Relaxed surfaces of Sr2TiO4 (I4/mmm)

Miller indices refer to the conventional cell with roughly a = 3.9 Å, c = 12.6 Å. A slab's termination, or an adsorbate's site, needn't be the most stable one. Unless it was free, the lattice is the bulk crystal's, which may come from another functional.

A (101) slab (32 O, 16 Sr and 8 Ti atoms), relaxed in r2SCAN:
56
Lattice="6.8673 0 0 2.2018 7.4589 0 0 0 30.261" pbc="T T F"
O 2.93 7.207 7.71
Sr 2.678 1.047 8.427
Sr 3.928 5.093 8.492
O 4.94 0.511 9.077
Ti 6.702 0.02 9.246
O 6.144 4.29 9.201
O 0.559 1.865 9.531
O 2.932 3.163 9.537
O 1.71 5.551 9.56
Ti 7.854 3.754 9.669
O 4.135 6.899 10.197
Sr 5.172 2.473 10.783
Sr 6.349 6.247 10.904
O 6.309 0.167 11.418
O 7.645 3.814 11.459
Sr 1.617 1.399 11.939
Sr 2.813 5.383 11.956
O 5.094 4.52 12.58
O 3.943 0.906 12.702
Ti 5.758 0.335 13.198
O 6.355 2.176 13.275
Ti 6.874 4.038 13.339
O 7.394 5.921 13.27
O 2.937 7.206 13.836
O 1.814 3.552 13.941
Sr 4.083 2.849 14.573
Sr 5.194 6.574 14.621
O 5.252 0.486 15.149
O 6.281 4.218 15.112
Sr 1.674 5.589 15.64
Sr 0.582 1.856 15.688
O 2.852 1.152 16.32
O 3.931 4.957 16.425
Ti 4.659 0.666 16.922
O 5.178 2.528 16.986
O 6.341 6.243 16.991
Ti 5.775 4.37 17.063
O 7.59 3.798 17.559
O 6.439 0.184 17.681
Sr 3.048 3.305 18.322
Sr 4.054 6.78 18.305
O 3.888 0.89 18.802
O 5.224 4.538 18.843
Sr 7.386 5.917 19.357
Sr 6.36 2.231 19.478
O 2.733 5.264 20.064
Ti 3.679 0.95 20.592
O 1.734 1.541 20.724
O 4.106 2.84 20.73
O 5.158 6.612 20.701
Ti 4.831 4.685 21.015
O 5.389 0.414 21.06
O 6.593 4.193 21.184
Sr 1.988 3.657 21.834
Sr 2.939 7.071 21.769
O 3.937 4.957 22.551

A (211) slab (48 O, 24 Sr and 12 Ti atoms), relaxed in r2SCAN:
84
Lattice="8.695 0 0 -3.478 12.7052 0 0 0 25.7358" pbc="T T F"
O -1.867 12.575 7.738
O 2.99 8.133 8.039
O 2.543 4.715 8.112
Sr -0.021 4.438 8.197
Sr 2.681 10.733 8.204
O 0.199 2.078 8.546
O 0.86 12.558 8.544
O 6.825 6.241 8.639
Ti 0.147 0.136 8.656
Sr 2.732 1.868 8.723
Ti 2.532 6.474 8.666
O 5.002 10.793 8.892
Sr 5.235 8.364 9.23
O 6.923 0.208 9.278
O 0.876 6.536 9.397
Sr -0.889 11.08 9.627
Sr 5.297 4.661 9.873
Ti 5.219 0.36 10.021
O 5.018 2.251 10.034
O -0.985 8.608 10.108
O 3.559 6.457 10.154
Ti -0.983 6.729 10.169
O 0.849 0.184 10.354
O -0.815 4.575 10.538
O 1.815 10.888 10.501
Sr 7.884 2.161 10.896
Sr 1.668 8.542 11.042
O 3.47 0.31 11.127
O 6.094 6.695 11.201
Sr 4.327 11.259 11.353
Sr 1.656 4.923 11.5
O 4.327 8.756 11.657
O 1.727 2.459 11.78
Ti 1.841 0.491 12.01
O 6.135 0.479 11.968
O -0.012 6.826 12.006
Ti 4.363 6.836 12.12
O 4.357 4.843 12.255
O -1.752 11.207 12.324
Sr 4.32 2.38 12.592
Sr -1.77 8.757 12.704
O 2.599 6.925 12.801
O 0.009 0.618 12.934
Sr 0.901 11.491 13.031
Sr 6.984 5.163 13.144
O 0.883 9.041 13.412
O 6.947 2.7 13.481
Ti 6.94 0.707 13.615
O 2.62 0.717 13.73
Ti 0.768 7.052 13.726
O 5.168 7.064 13.768
O 0.881 5.084 13.956
O 3.498 11.492 14.079
Sr 0.952 2.62 14.235
Sr 3.499 8.989 14.383
O 5.209 0.848 14.534
O -0.861 7.233 14.609
Sr -2.537 11.706 14.694
Sr 3.419 5.382 14.84
O 3.423 2.968 15.197
O 6.01 9.36 15.235
O 1.759 7.359 15.381
Ti 3.592 0.814 15.567
O 7.745 1.086 15.581
O 0.115 11.64 15.628
O 6.286 5.292 15.702
Ti 6.085 7.183 15.715
Sr 6.006 2.882 15.863
Sr 0.019 9.168 16.109
O 1.733 1.007 16.339
O 4.38 7.335 16.457
Sr 2.59 11.884 16.505
O 2.823 9.455 16.843
Sr -0.124 5.675 17.013
Ti 0.076 1.069 17.07
O 4.478 1.301 17.097
Ti 2.461 7.407 17.08
O 2.41 5.464 17.19
O -1.729 7.69 17.192
Sr 2.629 3.104 17.539
Sr 5.145 9.515 17.532
O 0.065 2.828 17.624
O 4.836 12.115 17.697
O 0.997 7.673 17.998

A (213) slab (56 O, 28 Sr and 14 Ti atoms), relaxed in r2SCAN:
98
Lattice="8.695 0 0 -1.739 13.6241 0 0 0 26.7299" pbc="T T F"
O 5.181 7.761 7.255
O 6.119 1.27 7.453
Sr 7.044 9.163 8.133
O 7.175 11.394 8.258
Sr 0.541 12.274 8.422
O 0.737 0.751 8.6
Ti 5.152 0.567 8.714
Sr 7.791 2.505 8.709
Sr 1.716 5.551 8.746
O -0.051 7.288 8.66
Ti 4.37 7.351 8.719
O 3.464 1.199 9.124
O 2.648 7.869 9.155
O 3.448 12.421 9.185
O 4.324 5.606 9.318
O 1.52 3.301 9.528
O 0.943 10.018 9.464
Sr 6.15 12.73 9.805
Ti 1.688 1.391 9.964
Ti 0.837 8.267 9.978
O 5.324 8.278 9.985
O 6.047 1.292 10.15
Sr 7.041 6.174 10.295
Sr 3.407 10.221 10.283
Sr 4.328 3.39 10.384
O 6.928 3.798 10.849
O 0.125 13.149 10.818
O -0.034 1.604 11.009
O 0.96 6.263 10.967
O -0.844 8.54 10.956
O 6.025 10.721 11.245
Sr 4.27 0.015 11.716
O 1.787 8.804 11.717
Ti 6.125 8.926 11.739
Ti 6.988 1.936 11.812
O 2.635 2.026 11.77
Sr 3.436 6.827 11.756
Sr 0.016 10.85 11.794
Sr 0.866 3.985 11.904
O 6.079 6.947 12.427
O 4.346 9.106 12.528
O 6.883 0.216 12.626
O 5.213 2.364 12.578
O 3.495 4.529 12.619
O 2.615 11.334 12.586
Sr 0.915 0.607 13.187
Sr 0.063 7.46 13.192
O 7.801 2.746 13.334
Ti 2.612 9.48 13.348
Ti 3.475 2.66 13.382
O 6.98 9.394 13.396
Sr 6.024 4.679 13.538
Sr 5.172 11.532 13.543
O 3.472 0.805 14.144
O 2.591 7.61 14.111
O -0.796 11.923 14.104
O 1.74 3.034 14.202
O 0.874 9.775 14.152
O 0.008 5.192 14.303
Sr 5.221 8.155 14.826
Sr 6.071 1.289 14.936
Ti -0.901 10.203 14.918
Ti -0.038 3.213 14.991
O 4.299 3.335 15.013
Sr 2.651 5.312 14.974
O 3.452 10.113 14.96
Sr 1.817 12.125 15.014
O 0.062 1.418 15.485
O 6.12 10.535 15.721
O 6.931 3.599 15.773
O 5.127 5.876 15.763
O -0.841 8.341 15.881
O 4.222 12.614 15.912
Sr 1.759 8.75 16.346
Sr 2.68 1.918 16.447
Sr 7.741 5.965 16.435
O 0.039 10.848 16.58
O 0.762 3.861 16.745
Ti 5.25 3.873 16.752
Ti 4.399 10.749 16.766
Sr 6.893 13.033 16.925
O 4.567 8.838 17.202
O 5.144 2.122 17.266
O 1.763 6.533 17.412
O 0.899 13.342 17.545
O 3.438 4.27 17.575
O 2.623 10.94 17.606
Ti 1.717 4.789 18.011
Sr 4.371 6.589 17.984
Sr 6.99 9.634 18.021
Ti 0.935 11.572 18.016
O 6.138 4.851 18.07
O 5.349 11.389 18.13
Sr 3.807 13.489 18.308
O 7.607 0.745 18.472
Sr 7.737 2.977 18.597
O -0.033 10.869 19.277
O 0.906 4.378 19.475

A (310) slab (72 O, 36 Sr and 18 Ti atoms), relaxed in r2SCAN:
126
Lattice="12.2966 0 0 0 12.5856 0 0 0 26.467" pbc="T T F"
O 0.414 6.293 7.703
O 0.243 0 7.769
O 5.397 1.717 8.107
O 5.397 10.869 8.107
Ti 11.11 6.293 8.387
Ti 4.845 0 8.49
Sr 11.095 1.896 8.471
Sr 5.003 4.222 8.517
Sr 5.003 8.363 8.517
Sr 11.095 10.69 8.471
O 11.051 4.306 8.583
O 11.051 8.279 8.583
O 3.184 6.293 8.752
O 9.062 6.293 8.766
O 9.143 0 8.945
O 3.098 0 8.953
Ti 1.148 0 9.286
Sr 1.132 4.499 9.416
Sr 1.132 8.086 9.416
O 1.105 1.966 9.631
O 7.199 4.304 9.586
Ti 7.492 6.293 9.63
O 7.199 8.282 9.586
O 1.105 10.619 9.631
Sr 7.395 1.829 9.712
Sr 7.395 10.757 9.712
O 5.529 6.293 9.799
O 5.557 0 10.169
O 11.624 0 10.243
O 11.634 6.293 10.202
Ti 3.662 6.293 10.491
O 3.757 4.255 10.611
O 3.757 8.33 10.611
Ti 9.808 0 10.704
O 9.788 2.002 10.786
Sr 9.863 4.458 10.756
Sr 9.863 8.127 10.756
O 9.788 10.584 10.786
Sr 3.529 1.801 10.856
Sr 3.529 10.784 10.856
O 1.883 6.293 11.245
O 1.83 0 11.425
O 7.997 6.293 11.364
O 7.958 0 11.48
Sr 12.259 1.816 11.977
O 6.14 1.986 12.031
O 0.046 4.31 11.986
Sr 6.166 4.458 12.011
Ti 0.031 6.293 12.007
Sr 6.166 8.127 12.011
O 0.046 8.276 11.986
O 6.14 10.599 12.031
Sr 12.259 10.77 11.977
Ti 6.152 0 12.148
O 4.392 6.293 12.504
O 4.281 0 12.619
O 10.47 6.293 12.615
O 10.383 0 12.68
Ti 2.379 0 13.169
O 2.483 1.997 13.229
O 8.584 4.296 13.238
Sr 2.444 4.49 13.163
Sr 2.444 8.096 13.163
O 8.584 8.29 13.238
O 2.483 10.589 13.229
Sr 8.623 1.803 13.304
Ti 8.688 6.293 13.298
Sr 8.623 10.782 13.304
O 0.684 6.293 13.787
O 6.786 6.293 13.847
O 0.597 0 13.852
O 6.675 0 13.963
Ti 4.915 6.293 14.319
O 4.927 4.307 14.436
O 4.927 8.279 14.436
Ti 11.036 0 14.46
Sr 4.901 1.835 14.456
O 11.021 1.983 14.481
Sr 11.105 4.477 14.49
Sr 11.105 8.109 14.49
O 11.021 10.602 14.481
Sr 4.901 10.751 14.456
O 3.108 6.293 14.987
O 9.237 6.293 15.042
O 3.07 0 15.103
O 9.184 0 15.222
Sr 7.538 4.492 15.611
Sr 7.538 8.094 15.611
Sr 1.204 1.834 15.711
O 1.279 4.291 15.681
O 1.279 8.295 15.681
Sr 1.204 10.751 15.711
Ti 1.259 6.293 15.763
O 7.31 2.038 15.856
O 7.31 10.548 15.856
Ti 7.405 0 15.976
O 11.739 6.293 16.224
O 11.73 0 16.265
O 5.51 6.293 16.298
O 5.538 0 16.668
Ti 3.575 0 16.837
O 9.962 4.326 16.836
Sr 3.672 4.464 16.755
Sr 3.672 8.122 16.755
O 9.962 8.259 16.836
O 3.868 1.989 16.88
O 3.868 10.597 16.88
Sr 9.935 1.793 17.051
Sr 9.935 10.792 17.051
Ti 9.918 6.293 17.181
O 1.924 6.293 17.522
O 7.969 6.293 17.514
O 2.005 0 17.701
O 7.883 0 17.715
O 0.016 1.986 17.884
Sr 6.064 2.07 17.95
Sr 6.064 10.515 17.95
O 0.016 10.599 17.884
Sr 12.269 4.397 17.996
Ti 6.222 6.293 17.977
Sr 12.269 8.188 17.996
Ti 12.253 0 18.08
O 5.67 4.576 18.36
O 5.67 8.01 18.36
O 10.824 6.293 18.698
O 10.653 0 18.764

A (312) slab (36 O, 18 Sr and 9 Ti atoms), relaxed in r2SCAN with the first 27 atoms held:
63
Lattice="6.8673 0 0 2.4636 11.4811 0 0 0 26.767" pbc="T T F"
Sr 6.341 3.749 11.321
O 4.284 9.545 11.351
O 5.216 1.342 11.573
O 3.014 7.083 11.573
O 1.744 4.62 11.796
Sr 6.554 10.416 11.826
Ti 3.565 5.318 12.177
Sr 0.575 0.22 12.527
O 5.385 6.017 12.558
O 4.115 3.554 12.78
O 8.78 9.294 12.78
O 2.845 1.091 13.002
Sr 7.655 6.887 13.033
Ti 4.665 1.789 13.383
Sr 4.139 8.173 13.734
O 6.486 2.488 13.765
O 5.216 0.025 13.987
O 3.014 5.766 13.987
Sr 1.889 3.359 14.24
O 6.409 9.043 14.209
Ti 8.23 9.742 14.59
Sr 5.24 4.644 14.941
O 3.183 10.44 14.971
O 4.115 2.237 15.194
O 1.913 7.977 15.194
O 7.51 5.515 15.416
Sr 5.453 11.311 15.446
O 6.534 0.591 8.007
Sr 7.464 2.853 7.987
O 2.863 4.309 7.968
O 6.242 5.131 8.44
Ti 4.566 4.331 8.643
Sr 3.993 10.779 9.013
O 5.107 2.689 9.086
O 3.131 8.304 9.205
Sr 1.803 6.157 9.37
O 3.823 0.203 9.495
Ti 5.596 0.721 9.55
O 0.78 1.82 10.144
O 4.146 4.983 10.285
Sr 5.185 7.382 10.283
O 8.792 10.646 10.378
Sr 3.006 2.364 10.747
O 7.505 8.031 10.658
Ti 2.4 8.825 10.851
Ti 2.581 6.293 15.957
Sr 6.426 1.11 16.128
O 4.313 7.047 16.12
O 7.587 10.276 16.363
O 3.061 4.423 16.503
Sr 6.615 7.836 16.665
O 1.744 2.116 16.877
Ti 3.813 2.73 16.952
O 5.522 3.381 17.142
Sr 3.012 9.019 17.468
Sr 7.688 4.377 17.556
O 1.831 6.656 17.564
O 5.236 10.247 17.806
O 4.053 1.197 18.015
Ti 7.241 10.641 18.148
O 9.005 11.356 18.321
Sr 1.822 0.645 18.807
O 7.571 9.08 18.803
